Relaxed structures from a DFT study of the L12 Al3Sc(111) / 4 atomic planes of hcp Ru(0001) / L12 Al3Sc(111) junction

They can include metastable forms and reference structures, such as a clean host or a free molecule. Learned potentials proposed many of the starting structures, and made any amorphous part.

The stack (Al90Ru52Sc30), relaxed in r2SCAN under constraints:
172
Lattice="9.9235 0 0 -4.9617 8.594 0 0 0 43" pbc="T T F"
Al 1.654 0 6.5
Sc 6.616 0 6.5
Al -0.827 1.432 6.5
Al 4.135 1.432 6.5
Sc 1.654 2.865 6.5
Al 6.616 2.865 6.5
Al -0.827 4.297 6.5
Al 4.135 4.297 6.5
Sc -3.308 5.729 6.5
Al 1.654 5.729 6.5
Al -0.827 7.162 6.5
Al 4.135 7.162 6.5
Sc 3.308 0 8.867
Al 8.27 0 8.867
Al 0.827 1.432 8.867
Al 5.789 1.432 8.867
Sc -1.654 2.865 8.867
Al 3.308 2.865 8.867
Al 0.827 4.297 8.867
Al 5.789 4.297 8.867
Al -1.654 5.729 8.867
Sc 3.308 5.729 8.867
Al -4.135 7.162 8.867
Al 0.827 7.162 8.867
Al 4.96 0.004 11.245
Al 2.479 1.431 11.245
Al 7.442 1.429 11.234
Al 0.003 2.868 11.234
Al 2.479 4.305 11.245
Al 7.439 4.3 11.235
Al 4.956 5.725 11.246
Al -2.478 7.162 11.246
Al 2.488 7.16 11.245
Sc 4.957 2.864 11.264
Sc 0.002 5.734 11.264
Sc -4.959 8.591 11.264
Sc 6.65 0.023 13.627
Al -0.808 1.42 13.607
Al 4.115 1.451 13.627
Sc 1.617 2.887 13.626
Al 6.594 2.857 13.606
Al -0.825 4.324 13.606
Al 4.104 4.285 13.628
Sc 6.615 5.691 13.631
Al 1.659 5.764 13.628
Al 4.161 7.143 13.628
Al -0.803 7.17 13.627
Al -3.314 8.571 13.629
Sc 3.307 0.003 15.941
Sc -1.653 2.869 15.9
Sc 3.313 5.73 15.974
Al 8.508 0.016 16.059
Al 0.825 1.428 16.11
Al 5.781 1.429 16.114
Al 3.043 2.843 16.091
Al 5.683 4.078 16.061
Al 0.694 4.505 16.05
Al -1.643 5.742 16.111
Al -3.983 6.949 16.097
Al 0.937 7.395 16.087
Ru 4.834 0.391 18.218
Ru 2.182 1.131 18.215
Ru -0.569 1.743 18.207
Ru 6.739 2.485 18.201
Ru 4.153 3.135 18.225
Ru -1.242 4.376 18.201
Ru 0.611 6.283 18.214
Ru -2.097 7.064 18.22
Ru 5.099 7.765 18.219
Ru 1.453 3.719 18.252
Ru 5.94 5.143 18.263
Ru 2.473 8.326 18.254
Ru 3.284 5.73 18.437
Ru 0.623 0.678 20.328
Ru 7.851 1.328 20.314
Ru 5.23 1.953 20.32
Ru 2.559 2.615 20.33
Ru -0.132 3.278 20.313
Ru 7.135 3.992 20.31
Ru -0.931 5.958 20.344
Ru -3.587 6.673 20.329
Ru 0.966 7.902 20.35
Ru 4.471 4.626 20.36
Ru 1.719 5.247 20.363
Ru 3.643 7.316 20.369
Ru -1.662 8.592 20.353
Ru 4.838 0.435 22.435
Ru 2.142 1.085 22.421
Ru -0.535 1.765 22.397
Ru 6.761 2.455 22.399
Ru 4.084 3.042 22.38
Ru 1.391 3.685 22.42
Ru -1.266 4.399 22.405
Ru 6.008 5.111 22.386
Ru 3.255 5.732 22.389
Ru 0.592 6.365 22.44
Ru -2.064 7.079 22.437
Ru 5.167 7.742 22.42
Ru 2.497 8.404 22.429
Ru 4.442 4.628 24.313
Ru 3.335 0.02 24.542
Ru 0.583 0.632 24.534
Ru 7.855 1.372 24.531
Ru 5.254 2.032 24.495
Ru 2.628 2.592 24.53
Ru -0.1 3.292 24.529
Ru 7.114 4.074 24.535
Ru 1.785 5.214 24.487
Ru -0.955 5.98 24.549
Ru -3.65 6.637 24.497
Ru 3.573 7.223 24.526
Ru 0.988 7.873 24.548
Al 1.942 0.329 26.64
Al 6.913 0.328 26.635
Al -0.549 4.612 26.639
Al 4.184 1.741 26.69
Al 6.795 2.957 26.661
Al 1.789 3.405 26.653
Al -2.887 5.849 26.698
Al 2.05 6.275 26.69
Al 4.687 7.509 26.66
Sc -0.537 1.756 26.809
Sc 4.419 4.621 26.775
Sc -0.539 7.484 26.85
Al 3.577 0.338 29.142
Al 8.578 0.307 29.122
Sc 6.043 1.735 29.121
Al 1.122 1.781 29.12
Al -1.389 3.182 29.122
Al 3.571 3.209 29.121
Al 6.073 4.589 29.121
Sc 1.116 4.662 29.119
Al -1.367 6.029 29.143
Al 3.627 6.068 29.121
Sc -3.809 7.466 29.123
Al 1.137 7.496 29.143
Al 0.291 0.328 31.504
Al 5.251 0.329 31.515
Sc 2.767 1.762 31.485
Al 7.733 1.754 31.504
Al 0.286 3.191 31.503
Al 5.243 3.192 31.504
Sc -2.194 4.618 31.485
Al 2.775 4.627 31.503
Al 5.252 6.047 31.504
Al 0.293 6.052 31.514
Al -2.196 7.484 31.515
Sc 2.774 7.488 31.485
Al 1.943 0.326 33.881
Al 6.904 0.326 33.881
Sc -0.538 1.758 33.881
Al 4.424 1.758 33.881
Al 1.943 3.19 33.881
Al 6.904 3.19 33.881
Al -0.538 4.623 33.881
Sc 4.424 4.623 33.881
Al -3.019 6.055 33.881
Al 1.943 6.055 33.881
Sc -0.538 7.487 33.881
Al 4.424 7.487 33.881
Al 3.597 0.326 36.249
Al 8.558 0.326 36.249
Al 1.116 1.758 36.249
Sc 6.077 1.758 36.249
Al -1.365 3.19 36.249
Al 3.597 3.19 36.249
Sc 1.116 4.623 36.249
Al 6.077 4.623 36.249
Al -1.365 6.055 36.249
Al 3.597 6.055 36.249
Sc -3.846 7.487 36.249
Al 1.116 7.487 36.249

The stack (Al90Ru52Sc30), relaxed in r2SCAN under constraints:
172
Lattice="9.9235 0 0 -4.9617 8.594 0 0 0 43" pbc="T T F"
Al 1.654 0 6.5
Sc 6.616 0 6.5
Al -0.827 1.432 6.5
Al 4.135 1.432 6.5
Sc 1.654 2.865 6.5
Al 6.616 2.865 6.5
Al -0.827 4.297 6.5
Al 4.135 4.297 6.5
Sc -3.308 5.729 6.5
Al 1.654 5.729 6.5
Al -0.827 7.162 6.5
Al 4.135 7.162 6.5
Sc 3.308 0 8.867
Al 8.27 0 8.867
Al 0.827 1.432 8.867
Al 5.789 1.432 8.867
Sc -1.654 2.865 8.867
Al 3.308 2.865 8.867
Al 0.827 4.297 8.867
Al 5.789 4.297 8.867
Al -1.654 5.729 8.867
Sc 3.308 5.729 8.867
Al -4.135 7.162 8.867
Al 0.827 7.162 8.867
Al 2.488 1.43 11.245
Al 7.445 1.432 11.245
Al -0.001 2.868 11.245
Al 2.48 4.293 11.234
Al 7.44 4.295 11.246
Al 4.966 5.732 11.234
Al -2.483 7.17 11.245
Al 2.477 7.165 11.234
Al -0.006 8.59 11.245
Sc 0.002 0.004 11.264
Sc 4.965 2.861 11.264
Sc -0.004 5.729 11.263
Al 1.658 0.034 13.629
Al -0.802 1.44 13.627
Al 4.161 1.414 13.629
Al 6.61 2.841 13.629
Sc 1.689 2.887 13.626
Al -0.846 4.315 13.627
Al 4.154 4.284 13.606
Al 1.632 5.721 13.605
Sc 6.58 5.752 13.628
Al -0.857 7.15 13.627
Al 4.137 7.188 13.608
Sc 1.655 8.555 13.628
Sc 8.268 2.861 15.943
Sc 3.307 5.729 15.897
Sc 3.309 0.003 15.98
Al 8.278 0.006 16.112
Al 5.939 1.215 16.093
Al 0.939 1.669 16.089
Al 3.546 2.883 16.06
Al 0.815 4.296 16.108
Al 5.791 4.291 16.108
Al -1.916 5.706 16.095
Al 0.72 6.942 16.056
Al 5.655 7.362 16.057
Ru 0.622 0.546 18.213
Ru 7.829 1.327 18.221
Ru 5.118 2.024 18.221
Ru -0.115 3.251 18.22
Ru 7.159 4 18.216
Ru 4.404 4.594 18.204
Ru 1.789 5.321 18.201
Ru -0.792 5.997 18.221
Ru 3.721 7.231 18.204
Ru 2.492 2.569 18.261
Ru -3.492 6.588 18.259
Ru 0.99 7.998 18.257
Ru -1.653 8.585 18.438
Ru 8.994 0.223 20.32
Ru 0.976 2.171 20.336
Ru 8.27 2.858 20.338
Ru 5.628 3.523 20.319
Ru 2.895 4.159 20.307
Ru 0.264 4.813 20.327
Ru -2.364 5.491 20.328
Ru 4.842 6.14 20.299
Ru 2.149 6.827 20.307
Ru 6.344 0.902 20.352
Ru 3.677 1.556 20.393
Ru -0.483 7.491 20.392
Ru -3.206 8.144 20.369
Ru 0.575 0.657 22.417
Ru 7.867 1.334 22.425
Ru 5.236 1.993 22.441
Ru 2.507 2.622 22.431
Ru -0.135 3.289 22.435
Ru 7.159 3.981 22.411
Ru 4.456 4.585 22.357
Ru 1.79 5.245 22.391
Ru -0.856 5.927 22.428
Ru -3.539 6.602 22.383
Ru 3.655 7.256 22.359
Ru 1.029 7.913 22.443
Ru 3.291 0.005 22.455
Ru 4.827 6.156 24.304
Ru 8.939 0.149 24.499
Ru 6.34 0.829 24.539
Ru 3.727 1.552 24.538
Ru 0.968 2.143 24.547
Ru -1.675 2.902 24.542
Ru 5.652 3.579 24.523
Ru 3.015 4.138 24.491
Ru 0.31 4.817 24.549
Ru -2.418 5.591 24.503
Ru 2.179 6.734 24.521
Ru -0.543 7.51 24.538
Ru -3.26 8.164 24.524
Al 7.335 1.813 26.641
Al 2.353 1.879 26.643
Al -0.196 6.135 26.64
Al 0.119 0.431 26.671
Al 4.58 3.254 26.676
Al 7.184 4.476 26.669
Al 2.187 4.93 26.663
Al -2.493 7.385 26.691
Al 2.432 7.79 26.687
Sc 4.819 0.415 26.845
Sc -0.14 3.281 26.819
Sc 4.813 6.139 26.762
Al 3.158 0.393 29.137
Sc 8.161 0.43 29.126
Al 0.703 1.834 29.134
Al 5.631 1.861 29.138
Al -1.817 3.266 29.135
Sc 3.131 3.301 29.122
Al 0.682 4.733 29.135
Al 5.617 4.695 29.116
Sc -1.802 6.102 29.127
Al 3.165 6.172 29.115
Al -4.253 7.557 29.114
Al 0.703 7.579 29.137
Sc 1.511 0.407 31.486
Al 6.472 0.415 31.509
Al -0.97 1.842 31.515
Al 3.988 1.843 31.508
Al 1.512 3.279 31.515
Sc 6.469 3.277 31.487
Al -0.973 4.708 31.515
Al 3.988 4.715 31.505
Al -3.457 6.136 31.505
Sc 1.513 6.144 31.486
Al -0.969 7.571 31.509
Al 3.997 7.571 31.505
Al -0.144 0.411 33.883
Sc 4.818 0.411 33.883
Al 2.337 1.843 33.883
Al 7.298 1.843 33.883
Sc -0.144 3.275 33.883
Al 4.818 3.275 33.883
Al -2.625 4.708 33.883
Al 2.337 4.708 33.883
Al -0.144 6.14 33.883
Sc 4.818 6.14 33.883
Al -2.625 7.572 33.883
Al 2.337 7.572 33.883
Al 3.164 0.411 36.251
Sc 8.125 0.411 36.251
Al 0.683 1.843 36.251
Al 5.645 1.843 36.251
Al -1.798 3.275 36.251
Sc 3.164 3.275 36.251
Al 0.683 4.708 36.251
Al 5.645 4.708 36.251
Sc -1.798 6.14 36.251
Al 3.164 6.14 36.251
Al -4.279 7.572 36.251
Al 0.683 7.572 36.251

The stack (Al90Ru52Sc30), relaxed in r2SCAN under constraints:
172
Lattice="9.9235 0 0 -4.9617 8.594 0 0 0 43" pbc="T T F"
Al 1.654 0 6.5
Sc 6.616 0 6.5
Al -0.827 1.432 6.5
Al 4.135 1.432 6.5
Sc 1.654 2.865 6.5
Al 6.616 2.865 6.5
Al -0.827 4.297 6.5
Al 4.135 4.297 6.5
Sc -3.308 5.729 6.5
Al 1.654 5.729 6.5
Al -0.827 7.162 6.5
Al 4.135 7.162 6.5
Sc 3.308 0 8.867
Al 8.27 0 8.867
Al 0.827 1.432 8.867
Al 5.789 1.432 8.867
Sc -1.654 2.865 8.867
Al 3.308 2.865 8.867
Al 0.827 4.297 8.867
Al 5.789 4.297 8.867
Al -1.654 5.729 8.867
Sc 3.308 5.729 8.867
Al -4.135 7.162 8.867
Al 0.827 7.162 8.867
Al 2.487 1.429 11.244
Al 7.446 1.434 11.245
Al -0.002 2.869 11.244
Al 2.482 4.294 11.234
Al 7.44 4.297 11.248
Al 4.968 5.732 11.235
Al -2.484 7.168 11.246
Al 2.478 7.164 11.234
Al -0.006 8.589 11.245
Sc 0 0.004 11.265
Sc 4.964 2.86 11.264
Sc -0.003 5.73 11.265
Al 1.651 0.031 13.626
Al -0.803 1.443 13.631
Al 4.158 1.407 13.626
Al 6.612 2.843 13.628
Sc 1.689 2.888 13.622
Al -0.844 4.317 13.627
Al 4.156 4.282 13.608
Al 1.633 5.722 13.61
Sc 6.581 5.751 13.638
Al -0.857 7.148 13.627
Al 4.135 7.185 13.608
Sc 1.653 8.557 13.625
Sc -1.651 2.877 15.946
Sc 3.313 5.73 15.904
Al 3.552 2.859 16.026
Sc -1.675 8.569 15.97
Al 8.249 0.024 16.106
Al 5.914 1.233 16.073
Al 0.942 1.684 16.079
Al 0.848 4.311 16.109
Al 5.788 4.261 16.119
Al -1.92 5.705 16.121
Al 0.725 6.963 16.071
Al 5.635 7.364 16.071
Ru 0.683 0.643 18.242
Ru 7.888 1.408 18.215
Ru 5.181 2.156 18.192
Ru -0.085 3.348 18.228
Ru 7.197 4.099 18.223
Ru 4.456 4.726 18.215
Ru 1.805 5.433 18.195
Ru -0.772 6.113 18.223
Ru 3.778 7.326 18.203
Ru 2.528 2.719 18.255
Ru -3.435 6.699 18.273
Ru 1.038 8.093 18.25
Ru 3.357 0.115 18.428
Ru 9.049 0.298 20.325
Ru 6.395 1.014 20.33
Ru 1.028 2.271 20.319
Ru -1.638 2.946 20.332
Ru 5.646 3.649 20.345
Ru 2.941 4.315 20.304
Ru 0.289 4.94 20.323
Ru 4.899 6.251 20.336
Ru 2.207 6.949 20.311
Ru 3.736 1.686 20.362
Ru -2.35 5.585 20.36
Ru -0.433 7.6 20.374
Ru -3.128 8.211 20.377
Ru 3.379 0.132 22.434
Ru 0.67 0.716 22.389
Ru 7.933 1.387 22.419
Ru 5.28 2.103 22.427
Ru 2.575 2.785 22.376
Ru -0.123 3.395 22.376
Ru 7.16 4.046 22.441
Ru 4.469 4.746 22.417
Ru 1.793 5.411 22.391
Ru -0.846 6.056 22.428
Ru -3.497 6.681 22.448
Ru 3.72 7.347 22.407
Ru 1.08 8.049 22.419
Ru 1.05 2.287 24.322
Ru 6.441 0.991 24.536
Ru 3.726 1.759 24.515
Ru -1.591 2.901 24.498
Ru 5.59 3.67 24.547
Ru 2.881 4.299 24.479
Ru 0.213 4.881 24.525
Ru 4.911 6.274 24.539
Ru 2.167 6.896 24.528
Ru -0.474 7.645 24.524
Ru -3.086 8.278 24.497
Ru 9.149 0.249 24.557
Ru -2.364 5.561 24.557
Al 6.053 2.368 26.645
Al 1.348 5.283 26.632
Al -1.423 6.684 26.642
Al 3.563 6.723 26.633
Al 3.444 0.715 26.675
Al 8.39 1.162 26.672
Al 3.71 3.621 26.685
Al -1.301 4.03 26.679
Al -4.126 8.126 26.72
Sc 1.092 2.417 26.781
Sc 6.037 5.256 26.848
Sc 1.076 8.111 26.806
Al 0.227 0.985 29.124
Al 5.189 0.95 29.121
Al 2.733 2.362 29.125
Sc 7.695 2.43 29.125
Al 0.28 3.84 29.124
Al 5.212 3.802 29.144
Sc 2.767 5.236 29.115
Al -2.209 5.265 29.142
Al 0.268 6.67 29.123
Al 5.191 6.704 29.143
Sc -2.266 8.099 29.129
Al 2.736 8.145 29.123
Al 1.898 0.964 31.507
Al 6.863 0.96 31.506
Al -0.571 2.399 31.506
Sc 4.385 2.389 31.486
Al 1.908 3.819 31.505
Al 6.87 3.823 31.516
Sc -0.573 5.258 31.486
Al 4.38 5.255 31.515
Al -3.058 6.693 31.517
Al 1.907 6.691 31.503
Al -0.574 8.118 31.506
Sc 4.383 8.127 31.487
Al 3.559 0.961 33.883
Al 8.52 0.961 33.883
Sc 1.078 2.394 33.883
Al 6.04 2.394 33.883
Al -1.403 3.826 33.883
Al 3.559 3.826 33.883
Al 1.078 5.258 33.883
Sc 6.039 5.258 33.883
Al -1.403 6.691 33.883
Al 3.559 6.691 33.883
Al -3.884 8.123 33.883
Sc 1.078 8.123 33.883
Al 0.251 0.961 36.25
Al 5.213 0.961 36.25
Al 2.732 2.394 36.25
Sc 7.693 2.394 36.25
Al 0.251 3.826 36.25
Al 5.213 3.826 36.25
Al -2.23 5.258 36.25
Sc 2.732 5.258 36.25
Al 0.251 6.691 36.25
Al 5.213 6.691 36.25
Sc -2.23 8.123 36.25
Al 2.732 8.123 36.25

The stack (Al90Ru52Sc30), relaxed in r2SCAN under constraints:
172
Lattice="9.9235 0 0 -4.9617 8.594 0 0 0 43" pbc="T T F"
Al 1.654 0 6.5
Sc 6.616 0 6.5
Al -0.827 1.432 6.5
Al 4.135 1.432 6.5
Sc 1.654 2.865 6.5
Al 6.616 2.865 6.5
Al -0.827 4.297 6.5
Al 4.135 4.297 6.5
Sc -3.308 5.729 6.5
Al 1.654 5.729 6.5
Al -0.827 7.162 6.5
Al 4.135 7.162 6.5
Sc 3.308 0 8.867
Al 8.27 0 8.867
Al 0.827 1.432 8.867
Al 5.789 1.432 8.867
Sc -1.654 2.865 8.867
Al 3.308 2.865 8.867
Al 0.827 4.297 8.867
Al 5.789 4.297 8.867
Al -1.654 5.729 8.867
Sc 3.308 5.729 8.867
Al -4.135 7.162 8.867
Al 0.827 7.162 8.867
Al 2.487 1.432 11.246
Al 7.445 1.431 11.243
Al 0.001 2.869 11.242
Al 2.482 4.296 11.236
Al 7.44 4.297 11.242
Al 4.963 5.732 11.236
Al -2.483 7.17 11.246
Al 2.479 7.162 11.236
Al -0.005 8.589 11.246
Sc 0.002 0.003 11.265
Sc 4.963 2.861 11.265
Sc -0.003 5.73 11.264
Al 1.654 0.032 13.636
Al -0.807 1.437 13.617
Al 4.161 1.417 13.637
Al 6.611 2.846 13.615
Sc 1.689 2.883 13.627
Al -0.841 4.313 13.613
Al 4.155 4.287 13.618
Al 1.634 5.718 13.618
Sc 6.582 5.755 13.627
Al -0.854 7.148 13.634
Al 4.134 7.186 13.618
Sc 1.65 8.555 13.626
Sc -1.654 2.865 15.909
Sc 3.312 5.729 15.935
Sc 3.303 0.003 15.984
Al 5.924 1.239 16.064
Al 0.922 1.649 16.072
Al 3.573 2.883 16.083
Al 0.855 4.267 16.113
Al 5.807 4.333 16.11
Al -1.89 5.71 16.065
Al 0.711 6.927 16.084
Al 5.643 7.38 16.088
Al 3.261 8.584 16.107
Ru 0.677 0.575 18.236
Ru 7.87 1.348 18.21
Ru 5.153 2.005 18.229
Ru -0.115 3.246 18.211
Ru 7.176 3.977 18.214
Ru 4.424 4.584 18.205
Ru 1.777 5.344 18.203
Ru -0.822 5.993 18.223
Ru 3.755 7.259 18.207
Ru 2.479 2.576 18.26
Ru -3.469 6.558 18.258
Ru 1.03 8.027 18.257
Ru -1.64 8.579 18.443
Ru -0.489 1.732 20.317
Ru 6.751 2.423 20.32
Ru 4.053 3.103 20.347
Ru 1.414 3.765 20.319
Ru -1.239 4.391 20.306
Ru 5.972 5.038 20.333
Ru 3.321 5.739 20.318
Ru 0.671 6.422 20.333
Ru 5.238 7.667 20.348
Ru 2.586 8.38 20.331
Ru 4.86 0.465 20.381
Ru 2.152 1.091 20.381
Ru -2.02 7.001 20.375
Ru 0.648 0.631 22.431
Ru 7.938 1.325 22.413
Ru 5.229 2.004 22.408
Ru 2.566 2.65 22.418
Ru -0.091 3.287 22.378
Ru 7.135 3.943 22.394
Ru 4.439 4.654 22.428
Ru 1.793 5.316 22.394
Ru -0.875 5.909 22.401
Ru -3.567 6.575 22.43
Ru 3.705 7.28 22.423
Ru 1.047 7.952 22.417
Ru -1.656 8.551 22.446
Ru 1.501 3.796 24.449
Ru -1.261 4.289 24.445
Ru 4.827 0.454 24.485
Ru 2.24 1.105 24.53
Ru -0.36 1.788 24.544
Ru 6.767 2.387 24.487
Ru 4.106 3.1 24.491
Ru 5.97 5 24.527
Ru 3.23 5.821 24.544
Ru 0.567 6.447 24.452
Ru -2.055 6.907 24.545
Ru 5.239 7.701 24.547
Ru 2.535 8.423 24.531
Al 1.008 0.561 26.637
Al 6.136 0.567 26.617
Al 3.571 1.912 26.622
Al 6.025 3.458 26.619
Al 6.142 6.345 26.632
Al 3.623 7.614 26.637
Sc 8.438 2.039 26.824
Al 0.977 3.344 26.768
Sc 3.6 4.714 26.826
Al -1.334 5.002 26.754
Al 1.24 6.188 26.762
Sc -1.26 7.779 26.824
Al 7.723 0.539 29.134
Al 2.762 0.551 29.133
Al 0.262 1.969 29.124
Sc 5.248 1.976 29.076
Al 2.746 3.37 29.142
Al 7.704 3.448 29.141
Al 5.253 4.84 29.136
Al -2.19 6.294 29.121
Al 2.782 6.259 29.124
Al 0.329 7.708 29.141
Sc 5.246 7.704 29.123
Sc 0.286 4.841 29.164
Al 9.376 0.544 31.509
Al 4.426 0.55 31.507
Sc 1.928 1.974 31.489
Al 6.893 1.981 31.506
Al -0.551 3.409 31.521
Al 4.421 3.402 31.506
Al 1.944 4.835 31.521
Sc 6.902 4.854 31.489
Al -0.539 6.284 31.52
Al 4.423 6.271 31.51
Al -3.022 7.712 31.509
Sc 1.947 7.701 31.489
Al 1.111 0.547 33.886
Al 6.073 0.547 33.886
Al 3.592 1.979 33.886
Sc 8.554 1.979 33.886
Al 1.111 3.411 33.886
Al 6.073 3.411 33.886
Al -1.369 4.844 33.886
Sc 3.592 4.844 33.886
Al 1.111 6.276 33.886
Al 6.073 6.276 33.886
Sc -1.369 7.708 33.886
Al 3.592 7.708 33.886
Al 2.765 0.547 36.253
Al 7.727 0.547 36.253
Al 0.285 1.979 36.253
Sc 5.246 1.979 36.253
Al 2.765 3.411 36.253
Al 7.727 3.411 36.253
Sc 0.285 4.844 36.253
Al 5.246 4.844 36.253
Al -2.196 6.276 36.253
Al 2.765 6.276 36.253
Al 0.285 7.708 36.253
Sc 5.246 7.708 36.253

The stack (Al90Ru52Sc30), relaxed in r2SCAN under constraints:
172
Lattice="9.9235 0 0 -4.9617 8.594 0 0 0 43" pbc="T T F"
Sc 3.762 1.353 6.5
Al 8.724 1.353 6.5
Al 1.281 2.786 6.5
Al 6.243 2.786 6.5
Sc -1.2 4.218 6.5
Al 3.762 4.218 6.5
Al 1.281 5.65 6.5
Al 6.243 5.65 6.5
Al -1.2 7.083 6.5
Sc 3.762 7.083 6.5
Al -3.681 8.515 6.5
Al 1.281 8.515 6.5
Sc 0.454 1.353 8.867
Al 5.416 1.353 8.867
Al 2.935 2.786 8.867
Al 7.897 2.786 8.867
Al 0.454 4.218 8.867
Sc 5.416 4.218 8.867
Al -2.027 5.65 8.867
Al 2.935 5.65 8.867
Sc 0.454 7.083 8.867
Al 5.416 7.083 8.867
Al -2.027 8.515 8.867
Al 2.935 8.515 8.867
Al 2.102 1.362 11.232
Al -0.374 2.794 11.248
Al 4.598 2.788 11.232
Al 7.077 4.216 11.246
Al -0.379 5.646 11.246
Al 4.594 5.652 11.245
Al 2.107 7.079 11.244
Al -0.376 8.506 11.233
Al 4.585 8.519 11.244
Sc 7.069 1.342 11.263
Sc 2.119 4.223 11.263
Sc -2.862 7.09 11.263
Sc 3.76 1.357 13.588
Al 8.717 1.357 13.619
Al 6.265 2.75 13.608
Al 1.301 2.827 13.611
Al 3.783 4.227 13.629
Al 1.283 5.647 13.614
Al 6.247 5.658 13.618
Al -1.244 7.084 13.611
Sc 3.761 7.086 13.631
Al -3.697 8.532 13.628
Al 1.275 8.498 13.631
Sc -1.201 4.221 13.678
Sc 0.45 1.484 15.93
Sc 5.532 4.157 15.926
Sc 0.348 7.012 15.927
Al 2.809 0.007 15.987
Al 5.379 1.193 16
Al 3.074 2.853 15.988
Al 7.947 2.741 16.137
Al 0.471 4.287 16.136
Al -2.09 5.631 16.136
Al 3.04 5.639 16.116
Al 5.383 7.177 16.118
Al 2.867 8.446 16.118
Ru 0.818 0.378 18.212
Ru 8.005 1.194 18.224
Ru 4.403 4.417 18.207
Ru 1.8 5.107 18.219
Ru -3.449 6.374 18.225
Ru 3.77 7.094 18.214
Ru 1.141 7.884 18.209
Ru 5.308 1.911 18.308
Ru 2.537 2.41 18.307
Ru -0.064 3.097 18.266
Ru 7.197 3.815 18.267
Ru -0.783 5.749 18.264
Ru -1.479 8.35 18.3
Ru -0.389 1.543 20.328
Ru 1.476 3.573 20.336
Ru -1.19 4.211 20.344
Ru 6.016 4.884 20.327
Ru 3.372 5.57 20.33
Ru 0.729 6.252 20.318
Ru -1.955 6.843 20.343
Ru 5.301 7.512 20.335
Ru 2.648 8.212 20.334
Ru 4.929 0.281 20.364
Ru 2.263 0.881 20.361
Ru 6.849 2.245 20.35
Ru 4.134 2.921 20.363
Ru 0.743 0.458 22.426
Ru 8.022 1.144 22.429
Ru 5.304 1.816 22.412
Ru 2.638 2.455 22.42
Ru -0.019 3.107 22.393
Ru 7.189 3.782 22.406
Ru 4.503 4.485 22.428
Ru 1.852 5.147 22.395
Ru -0.815 5.747 22.392
Ru -3.495 6.41 22.422
Ru 3.775 7.11 22.421
Ru 1.108 7.778 22.413
Ru -1.576 8.37 22.439
Ru 1.577 3.618 24.45
Ru -1.194 4.116 24.448
Ru 4.897 0.279 24.492
Ru 2.315 0.921 24.537
Ru -0.288 1.611 24.548
Ru 6.841 2.213 24.489
Ru 4.178 2.93 24.491
Ru 6.033 4.833 24.533
Ru 3.297 5.65 24.544
Ru 0.632 6.271 24.456
Ru -1.988 6.737 24.547
Ru 5.307 7.527 24.542
Ru 2.602 8.247 24.532
Al 1.076 0.387 26.64
Al 6.206 0.397 26.62
Al 3.646 1.74 26.621
Al 6.094 3.287 26.619
Al 6.212 6.175 26.638
Al 3.695 7.445 26.638
Sc 8.508 1.871 26.83
Al 1.045 3.172 26.77
Sc 3.668 4.543 26.826
Al -1.261 4.834 26.757
Al 1.308 6.018 26.767
Sc -1.193 7.609 26.829
Al 2.833 0.38 29.142
Al 7.793 0.37 29.139
Al 0.334 1.8 29.128
Sc 5.318 1.806 29.079
Al 2.815 3.2 29.146
Al 7.775 3.278 29.148
Al 5.323 4.67 29.137
Al -2.12 6.124 29.125
Al 2.852 6.089 29.128
Al 0.399 7.537 29.146
Sc 5.317 7.535 29.125
Sc 0.357 4.671 29.169
Al 4.496 0.381 31.51
Al 9.446 0.376 31.512
Sc 1.998 1.805 31.493
Al 6.963 1.811 31.51
Al -0.481 3.24 31.525
Al 4.491 3.234 31.509
Al 2.015 4.665 31.524
Sc 6.971 4.685 31.493
Al -0.469 6.115 31.523
Al 4.494 6.102 31.512
Al -2.952 7.543 31.512
Sc 2.017 7.532 31.493
Al 1.182 0.377 33.889
Al 6.143 0.377 33.889
Al 3.662 1.81 33.889
Sc 8.624 1.81 33.889
Al 1.182 3.242 33.889
Al 6.143 3.242 33.889
Al -1.299 4.674 33.889
Sc 3.662 4.674 33.889
Al 1.182 6.107 33.889
Al 6.143 6.107 33.889
Sc -1.299 7.539 33.889
Al 3.662 7.539 33.889
Al 2.835 0.377 36.256
Al 7.797 0.377 36.256
Al 0.355 1.81 36.256
Sc 5.316 1.81 36.256
Al 2.835 3.242 36.256
Al 7.797 3.242 36.256
Sc 0.355 4.674 36.256
Al 5.316 4.674 36.256
Al -2.126 6.107 36.256
Al 2.835 6.107 36.256
Al 0.355 7.539 36.256
Sc 5.316 7.539 36.256
